Relaxed crystal structures

Nd3B2N4 (Immm), relaxed in r2SCAN:
{"group": "Immm", "cell": {"a": 3.541, "b": 6.3, "c": 10.83}, "sites": [["Nd", "2a", 0, 0, 0], ["Nd", "4j", 0.5, 0, 0.2983], ["B", "4h", 0, 0.1428, 0.5], ["N", "8l", 0, 0.2559, 0.3813]]}

NdOs2B2 (Fddd), relaxed in r2SCAN:
{"group": "Fddd", "origin": 1, "cell": {"a": 6.604, "b": 9.113, "c": 10.015}, "sites": [["Nd", "8a", 0, 0, 0], ["Os", "16g", 0, 0, 0.3632], ["B", "16f", 0, 0.3148, 0]]}

NdRe2B2 (Fddd), relaxed in r2SCAN:
{"group": "Fddd", "origin": 1, "cell": {"a": 6.944, "b": 9.266, "c": 9.59}, "sites": [["Nd", "8a", 0, 0, 0], ["Re", "16g", 0, 0, 0.3677], ["B", "16f", 0, 0.2975, 0]]}

Nd2Os3B5 (C2), relaxed in r2SCAN:
{"group": "C2", "cell": {"a": 6.258, "b": 9.772, "c": 5.664, "beta": 126.2}, "sites": [["Nd", "2a", 0, 0, 0], ["Nd", "2b", 0, 0.2649, 0.5], ["Os", "2a", 0, 0.6413, 0], ["Os", "2b", 0, 0.9001, 0.5], ["Os", "2b", 0, 0.6307, 0.5], ["B", "2a", 0, 0.3791, 0], ["B", "4c", 0.3413, 1.0048, 0.6481], ["B", "4c", 0.2952, 0.2676, 0.1237]]}

NdOsRhB2 (Fdd2), relaxed in r2SCAN:
{"group": "Fdd2", "cell": {"a": 6.339, "b": 9.201, "c": 10.255}, "sites": [["Nd", "8a", 0, 0, 0], ["Os", "8a", 0, 0, 0.3679], ["Rh", "8a", 0, 0, 0.6369], ["B", "16b", -0.0071, 0.3205, -0.0013]]}

NdReOsB2 (F222), relaxed in r2SCAN:
{"group": "F222", "cell": {"a": 6.8, "b": 9.174, "c": 9.784}, "sites": [["Nd", "4a", 0, 0, 0], ["Nd", "4c", 0.25, 0.25, 0.25], ["Re", "8g", 0, 0, 0.3675], ["Os", "8h", 0.25, 0.25, 0.6126], ["B", "8f", 0, 0.3031, 0], ["B", "8i", 0.25, 0.559, 0.25]]}

NdReOsB2 (Fdd2), relaxed in r2SCAN:
{"group": "Fdd2", "cell": {"a": 6.818, "b": 9.105, "c": 9.835}, "sites": [["Nd", "8a", 0, 0, 0], ["Re", "8a", 0, 0, 0.3634], ["Os", "8a", 0, 0, 0.6371], ["B", "16b", 0.0028, 0.3089, 0.0011]]}

Nd2ReOs3B4 (C2), relaxed in r2SCAN:
{"group": "C2", "cell": {"a": 6.713, "b": 9.925, "c": 5.639, "beta": 126.14}, "sites": [["Nd", "2a", 0, 0, 0], ["Nd", "2b", 0, 0.2476, 0.5], ["Re", "2a", 0, 0.3611, 0], ["Os", "2a", 0, 0.6349, 0], ["Os", "2b", 0, 0.8846, 0.5], ["Os", "2b", 0, 0.6103, 0.5], ["B", "4c", 0.3091, -0.0003, 0.624], ["B", "4c", 0.3135, 0.2472, 0.1242]]}

NdOs2BeB (F222), relaxed in r2SCAN:
{"group": "F222", "cell": {"a": 6.341, "b": 9.298, "c": 10.781}, "sites": [["Nd", "4a", 0, 0, 0], ["Nd", "4c", 0.25, 0.25, 0.25], ["Os", "8g", 0, 0, 0.3647], ["Os", "8h", 0.25, 0.25, 0.6322], ["Be", "8f", 0, 0.3131, 0], ["B", "8i", 0.25, 0.5582, 0.25]]}

NdRh2BeB (F222), relaxed in r2SCAN:
{"group": "F222", "cell": {"a": 6.078, "b": 9.363, "c": 10.952}, "sites": [["Nd", "4a", 0, 0, 0], ["Nd", "4c", 0.25, 0.25, 0.25], ["Rh", "8g", 0, 0, 0.3604], ["Rh", "8h", 0.25, 0.25, 0.628], ["Be", "8f", 0, 0.3242, 0], ["B", "8i", 0.25, 0.5749, 0.25]]}

NdRh3B (Pm-3m), relaxed in r2SCAN:
{"group": "Pm-3m", "cell": {"a": 4.23}, "sites": [["Nd", "1a", 0, 0, 0], ["Rh", "3c", 0, 0.5, 0.5], ["B", "1b", 0.5, 0.5, 0.5]]}
